Computed properties of Nb2Co2GeGa (Pmc21)

Nb2Co2GeGa was built from Nb2Ni2GeSi (Pmc21; itself a constructed crystal) by replacing Ni by Co, then replacing Si by Ga.

r2SCAN: meta-GGA DFT (VASP), gave the structure
PBEsol: plane-wave DFT (VASP), relaxed for itself
MACE-MPA-0: machine-learned potential, relaxed for itself
SG4: plane-wave DFT (VASP), at the r2SCAN geometry

Computing times, on virtual CPUs of a shared Intel Xeon server
Method | k-points | One run
r2SCAN (VASP) | 9×5×6 | not given
r2SCAN (GPAW) | 9×5×6 | 5.3 min on 8 CPUs
PBEsol (VASP) | 9×5×6 | not given
SG4 (VASP) | 9×5×6 | not given
rSCAN (VASP) | 9×5×6 | not given
MACE-MPA-0 | n/a | under 1 s on 1 CPU
One run is the wall time to compute the 12-atom cell from scratch, at fixed geometry with those k-points, plus any analysis of its bands, orbitals and charges, which differs between methods.

The properties listed below are for a state with no moment on Co. SG4 is a GGA for solids, built on the semiclassical atom's expansion to fourth order. The density of states is a broadened average over interpolated bands, and can be 20% or more from the value at the Fermi level itself.

Formation energy (eV/atom): r2SCAN gives −0.346, PBEsol gives −0.434, MACE-MPA-0 gives −0.372
Volume per atom (Å³): r2SCAN gives 14.03, PBEsol gives 13.82, MACE-MPA-0 gives 14.34
Bulk modulus (GPa): MACE-MPA-0 gives 183
Density of states within 0.4 eV of E_F (states/eV per atom): r2SCAN gives 0.65, PBEsol gives 0.72, SG4 gives 0.72

It has no band gap in r2SCAN, and the states at the Fermi level are mainly Co d and Nb d.

At 0 K, MACE-MPA-0 finds no imaginary vibration in a supercell of 48 atoms.

data_Nb2Co2GeGa
_symmetry_space_group_name_H-M 'Pmc21'
_symmetry_Int_Tables_number 26
_cell_length_a 3.771
_cell_length_b 7.067
_cell_length_c 6.32
_cell_angle_alpha 90
_cell_angle_beta 90
_cell_angle_gamma 90
loop_
_atom_site_label
_atom_site_fract_x
_atom_site_fract_y
_atom_site_fract_z
Ga1 0.5 0.1382 0.7179
Co1 0 0.6809 0.1189
Co2 0.5 0.1861 0.3462
Ge1 0 0.3595 0.2487
Nb1 0 0.0539 0.9991
Nb2 0.5 0.5549 0.4666